Relaxed point defects in Zn2Al2Se5 (C2)

Each is one defect in a periodic cell, named by the atoms that it adds and removes. Nearby atoms may have rearranged, and its site needn't be the most stable one. Unless it was free, the lattice is the bulk crystal's, which may come from another functional.

As in place of one Se atom (Al16AsSe39Zn16, charge +1), relaxed in r2SCAN:
72
Lattice="-11.2371 0 -0.0241 -5.6337 0 11.1362 -2.8017 13.7039 -5.5801" pbc="T T T"
Zn -14.051 13.661 -5.537
Se -4.246 12.158 -4.287
Se -9.876 12.202 -4.244
Zn -11.229 8.229 -2.803
Zn -5.614 8.282 -2.809
Al -14.027 10.977 -2.823
Al -8.423 10.979 -2.797
Zn -5.608 13.511 -2.808
Zn -11.228 13.582 -2.808
Se -9.839 4.202 -1.53
Se -4.205 4.271 -1.489
Se -12.748 6.798 -1.462
Se -7.072 6.865 -1.367
Se -4.227 9.674 -1.359
Se -12.581 12.209 -1.375
Se -9.859 9.666 -1.345
Se -6.962 12.164 -1.324
Al -11.328 5.447 -0.103
Al -14.05 8.269 -0.06
Zn -8.398 13.667 -0.098
Zn -8.421 2.884 -0.02
Zn -2.852 2.852 -0.01
Al -5.62 5.546 -0.004
Al -8.587 8.152 -0.039
Zn -14.062 13.56 -0.032
Se -9.937 12.351 1.234
Se -9.866 6.655 1.3
Se -12.645 9.667 1.277
Se -15.531 12.179 1.314
Se -9.82 1.439 1.413
Se -4.212 1.37 1.406
Se -12.698 4.215 1.442
Se -4.16 6.84 1.37
Se -7.017 4.254 1.462
Se -7.567 9.349 1.918
Zn -11.284 8.184 2.648
Al -14.051 10.966 2.743
Zn -16.783 13.651 2.742
Al -11.257 2.82 2.765
Al -5.596 2.819 2.758
Zn -11.319 13.644 2.751
Al -8.523 11.477 2.853
Zn -5.518 8.107 2.955
As -9.394 9.391 3.689
Se -12.643 1.374 4.114
Se -7.034 1.449 4.117
Se -4.16 4.216 4.087
Se -9.846 4.256 4.071
Se -12.711 6.839 4.147
Se -7.011 6.655 4.242
Se -15.464 9.676 4.232
Se -12.568 12.172 4.181
Se -18.145 12.346 4.252
Zn -13.997 2.855 5.534
Zn -8.435 2.889 5.545
Al -11.243 5.565 5.535
Zn -14.034 13.55 5.542
Al -5.532 5.447 5.636
Al -8.296 8.19 5.576
Al -14.047 8.261 5.563
Se -9.876 1.442 6.937
Se -9.785 6.854 6.918
Se -18.218 9.667 6.881
Se -12.638 9.678 6.881
Se -4.19 1.405 6.953
Se -12.652 4.276 7.02
Se -15.352 6.801 6.972
Se -7.021 4.205 7.061
Al -5.628 2.754 8.342
Al -11.247 2.85 8.33
Se -12.614 1.438 9.728
Se -7.064 1.399 9.73

As in place of one Se atom (Al36AsSe89Zn36, charge -1), relaxed in r2SCAN:
162
Lattice="-0.0227 0 16.7223 8.4203 -13.7039 5.5922 8.4203 13.7039 5.5922" pbc="T T T"
Se 1.403 1.401 1.413
Zn 2.801 -0.134 2.794
Se 4.201 -4.068 4.231
Se 1.455 -1.513 4.234
Se 4.205 1.397 4.18
Al 5.612 -5.458 5.594
Zn 5.62 -0.141 5.592
Zn 2.799 2.873 5.58
Al 5.607 5.545 5.574
Al 8.409 8.24 5.592
Zn 8.416 13.565 5.597
Se 7.006 -4.1 6.946
Se 4.148 -1.511 6.921
Se 9.792 -1.508 6.921
Se 9.819 9.631 6.947
Se 4.266 -6.917 6.976
Se 9.886 -6.914 6.98
Se 1.399 1.399 6.985
Se 7.024 1.389 7.004
Se 7.084 6.785 6.983
Se 7.021 -9.472 7.057
Se 4.211 4.231 7.06
Se 9.828 4.219 7.063
Al 8.417 -10.899 8.383
Al 5.623 -2.743 8.359
Zn 8.44 -0.175 8.367
Zn 2.798 -0.142 8.359
Al 5.608 2.791 8.364
Al 11.225 2.782 8.384
Zn 5.604 8.232 8.366
Zn 11.227 8.223 8.389
Al 8.412 10.973 8.379
Zn 8.521 -5.401 8.484
Al 11.159 -2.807 8.454
Se 9.814 -9.469 9.696
Se 4.189 1.405 9.743
Se 7.005 4.219 9.696
Se 12.621 4.222 9.701
Se 6.93 -6.936 9.765
Se 12.567 -6.911 9.796
Se 4.208 -4.068 9.807
Se 1.45 -1.51 9.807
Se 7.054 -1.499 9.819
Se 12.699 -1.506 9.813
Se 9.82 1.386 9.757
Se 9.748 6.783 9.771
Se 7.018 9.634 9.821
As 9.694 -3.952 9.937
Al 5.621 -5.48 11.145
Al 11.148 -5.4 11.11
Al 8.408 -8.145 11.174
Zn 11.241 -0.162 11.154
Zn 5.6 -0.133 11.151
Zn 8.419 2.844 11.159
Zn 2.794 2.864 11.158
Zn 14.037 2.86 11.177
Al 5.603 5.536 11.161
Al 11.221 5.534 11.172
Al 8.416 8.235 11.166
Zn 8.416 13.568 11.164
Se 7 -4.073 12.517
Se 12.629 -4.09 12.536
Se 4.141 -1.505 12.503
Se 9.767 -1.496 12.524
Se 15.374 -1.514 12.522
Se 9.817 9.632 12.517
Se 7.004 -9.479 12.643
Se 4.261 -6.91 12.552
Se 9.9 -6.941 12.568
Se 1.39 1.398 12.561
Se 7.007 1.393 12.576
Se 12.628 1.398 12.582
Se 4.202 4.229 12.638
Se 9.817 4.223 12.642
Se 7.076 6.787 12.559
Zn 8.429 -5.499 13.919
Al 5.595 -2.743 13.947
Al 11.236 -2.742 13.944
Zn 2.786 -0.14 13.942
Zn 5.597 8.223 13.948
Al 8.407 -10.907 13.951
Zn 8.416 -0.146 13.959
Zn 14.025 -0.142 13.967
Al 5.6 2.789 13.951
Al 11.218 2.788 13.959
Zn 11.223 8.227 13.968
Al 8.413 10.971 13.953
Se 9.808 -9.477 15.273
Se 6.934 -6.909 15.342
Se 4.186 1.398 15.328
Se 9.805 1.402 15.344
Se 15.428 1.396 15.344
Se 6.999 4.227 15.264
Se 12.615 4.228 15.27
Se 12.557 -6.914 15.36
Se 4.184 -4.065 15.397
Se 9.813 -4.071 15.383
Se 1.435 -1.51 15.383
Se 7.053 -1.513 15.394
Se 12.678 -1.506 15.413
Se 9.742 6.79 15.351
Se 7.003 9.639 15.387
Al 8.403 -8.162 16.737
Al 5.596 -5.466 16.736
Al 11.208 -5.462 16.741
Zn 5.601 -0.136 16.737
Zn 11.214 -0.135 16.748
Zn 2.786 2.871 16.735
Zn 8.407 2.867 16.744
Zn 14.028 2.868 16.747
Al 5.594 5.54 16.736
Al 11.218 5.539 16.747
Al 8.399 8.237 16.743
Zn 8.407 13.563 16.743
Se 4.255 -6.919 18.124
Se 9.874 -6.913 18.137
Se 6.997 -4.073 18.094
Se 12.617 -4.071 18.096
Se 4.133 -1.504 18.075
Se 9.754 -1.513 18.086
Se 15.376 -1.508 18.098
Se 7.002 1.4 18.149
Se 7.06 6.794 18.133
Se 9.804 9.634 18.096
Se 7.004 -9.475 18.208
Se 12.623 1.401 18.154
Se 4.191 4.235 18.214
Se 9.812 4.237 18.222
Al 8.404 -10.907 19.53
Zn 8.404 -5.479 19.547
Al 5.589 -2.731 19.524
Al 11.211 -2.736 19.539
Zn 8.4 -0.147 19.528
Zn 14.02 -0.14 19.54
Al 5.591 2.798 19.526
Al 11.21 2.794 19.529
Zn 5.554 8.231 19.519
Zn 11.211 8.226 19.538
Al 8.393 10.971 19.53
Se 9.807 -9.474 20.835
Se 7 4.225 20.833
Se 12.61 4.233 20.843
Se 6.921 -6.916 20.918
Se 12.548 -6.91 20.935
Se 9.804 1.397 20.899
Se 15.423 1.395 20.921
Se 9.733 6.792 20.925
Se 9.807 -4.066 20.976
Se 7.054 -1.518 20.97
Se 12.671 -1.507 20.978
Se 6.989 9.634 20.961
Al 8.41 -8.154 22.315
Al 11.211 -5.462 22.348
Zn 11.205 -0.138 22.326
Zn 8.394 2.85 22.307
Zn 14.015 2.864 22.321
Al 11.204 5.534 22.318
Se 12.613 -4.052 23.662
Se 15.365 -1.509 23.668
Se 12.62 1.402 23.725
Zn 14.007 -0.143 25.116
Se 15.417 1.397 26.491

As in place of one Se atom (Al36AsSe89Zn36, atomic moments summing to 0.5 μB), relaxed in r2SCAN:
162
Lattice="-0.0227 0 16.7223 8.4203 -13.7039 5.5922 8.4203 13.7039 5.5922" pbc="T T T"
Se 1.404 1.4 1.407
Zn 2.807 -0.137 2.782
Se 4.197 -4.062 4.225
Se 1.464 -1.51 4.229
Se 4.202 1.401 4.171
Al 8.42 -8.164 5.591
Al 5.595 -5.465 5.571
Zn 5.614 -0.13 5.579
Zn 2.802 2.867 5.583
Al 5.614 5.531 5.588
Al 8.418 8.244 5.593
Se 6.992 -4.069 6.912
Se 4.149 -1.499 6.92
Se 9.774 -1.463 6.896
Se 9.825 9.635 6.942
Se 4.267 -6.912 6.972
Se 9.864 -6.898 6.997
Se 1.398 1.398 6.984
Se 7.016 1.408 6.989
Se 7.092 6.784 6.981
Se 7.016 -9.475 7.06
Se 4.208 4.23 7.065
Se 9.827 4.228 7.062
Al 8.42 -10.905 8.379
Zn 8.341 -5.464 8.406
Al 5.604 -2.735 8.356
Al 11.231 -2.624 8.381
Zn 2.797 -0.134 8.365
Zn 8.418 -0.129 8.355
Al 5.606 2.792 8.374
Al 11.228 2.795 8.377
Zn 5.626 8.209 8.39
Zn 11.223 8.224 8.386
Al 8.421 10.973 8.38
Se 9.819 -9.467 9.695
As 9.897 -4.16 9.706
Se 7.009 4.23 9.685
Se 12.624 4.229 9.697
Se 6.905 -6.951 9.775
Se 12.565 -6.906 9.806
Se 4.206 -4.066 9.809
Se 1.452 -1.509 9.807
Se 7.095 -1.53 9.799
Se 12.719 -1.458 9.831
Se 4.209 1.388 9.756
Se 9.817 1.396 9.752
Se 9.748 6.791 9.775
Se 7.017 9.636 9.822
Al 8.41 -8.165 11.173
Al 5.599 -5.477 11.16
Al 11.233 -5.474 11.246
Zn 5.633 -0.153 11.157
Zn 11.234 -0.117 11.171
Zn 2.798 2.854 11.162
Zn 8.414 2.86 11.153
Zn 14.033 2.863 11.171
Al 5.607 5.533 11.165
Al 11.218 5.535 11.17
Al 8.42 8.243 11.173
Zn 8.419 13.563 11.162
Se 7.023 -4.082 12.501
Se 9.787 -1.551 12.474
Se 4.155 -1.516 12.49
Se 15.384 -1.51 12.521
Se 9.821 9.64 12.522
Se 7.006 -9.478 12.643
Se 4.253 -6.91 12.556
Se 9.881 -6.945 12.603
Se 12.663 -4.072 12.553
Se 1.389 1.392 12.559
Se 7.028 1.387 12.568
Se 12.632 1.401 12.587
Se 4.206 4.226 12.638
Se 9.816 4.226 12.639
Se 7.077 6.791 12.559
Al 5.611 -2.738 13.938
Zn 8.43 -0.176 13.931
Zn 2.797 -0.144 13.928
Al 5.606 2.783 13.943
Zn 5.6 8.229 13.945
Al 8.41 -10.912 13.953
Zn 8.412 -5.49 13.967
Al 11.244 -2.741 13.965
Zn 14.038 -0.14 13.967
Al 11.216 2.792 13.956
Zn 11.219 8.228 13.965
Al 8.409 10.975 13.955
Se 9.816 -9.485 15.275
Se 4.19 1.395 15.319
Se 9.808 1.381 15.318
Se 15.432 1.399 15.347
Se 6.994 4.231 15.26
Se 12.61 4.226 15.273
Se 6.935 -6.916 15.351
Se 12.557 -6.914 15.364
Se 4.2 -4.064 15.38
Se 9.818 -4.065 15.394
Se 1.447 -1.51 15.376
Se 7.068 -1.517 15.387
Se 12.681 -1.499 15.41
Se 9.739 6.795 15.35
Se 6.996 9.643 15.391
Al 8.414 -8.168 16.743
Al 5.598 -5.463 16.737
Zn 5.604 -0.133 16.728
Zn 11.216 -0.13 16.749
Zn 2.788 2.865 16.731
Zn 8.406 2.855 16.721
Zn 14.024 2.862 16.748
Al 5.591 5.543 16.735
Al 11.21 5.539 16.743
Al 8.4 8.245 16.742
Zn 8.405 13.56 16.738
Al 11.218 -5.46 16.751
Se 4.255 -6.912 18.122
Se 9.881 -6.909 18.139
Se 7.001 -4.069 18.089
Se 12.621 -4.061 18.098
Se 4.139 -1.507 18.062
Se 9.757 -1.511 18.082
Se 15.375 -1.509 18.094
Se 7.005 1.398 18.14
Se 7.061 6.799 18.133
Se 9.805 9.639 18.094
Se 7.007 -9.47 18.213
Se 12.624 1.397 18.157
Se 4.191 4.236 18.209
Se 9.804 4.228 18.205
Al 8.415 -10.899 19.526
Zn 8.404 -5.476 19.537
Al 5.59 -2.728 19.516
Al 11.214 -2.727 19.536
Zn 8.403 -0.145 19.522
Zn 14.027 -0.141 19.54
Al 5.591 2.794 19.517
Al 11.212 2.801 19.519
Zn 5.586 8.23 19.532
Zn 11.207 8.232 19.54
Al 8.399 10.978 19.527
Se 9.814 -9.464 20.841
Se 6.993 4.233 20.827
Se 12.61 4.234 20.84
Se 6.923 -6.915 20.91
Se 12.541 -6.894 20.941
Se 9.799 1.41 20.887
Se 15.422 1.397 20.923
Se 9.733 6.795 20.922
Se 9.802 -4.056 20.973
Se 7.05 -1.508 20.964
Se 12.672 -1.505 20.984
Se 6.993 9.642 20.965
Al 11.19 -5.452 22.339
Zn 11.214 -0.1 22.295
Zn 8.399 2.867 22.296
Zn 14.023 2.874 22.318
Al 11.207 5.539 22.314
Zn 8.402 13.565 22.308
Se 12.585 -4.057 23.701
Se 15.358 -1.51 23.669
Se 12.619 1.413 23.718
Zn 14.032 -0.105 25.097
Se 15.428 1.41 26.492
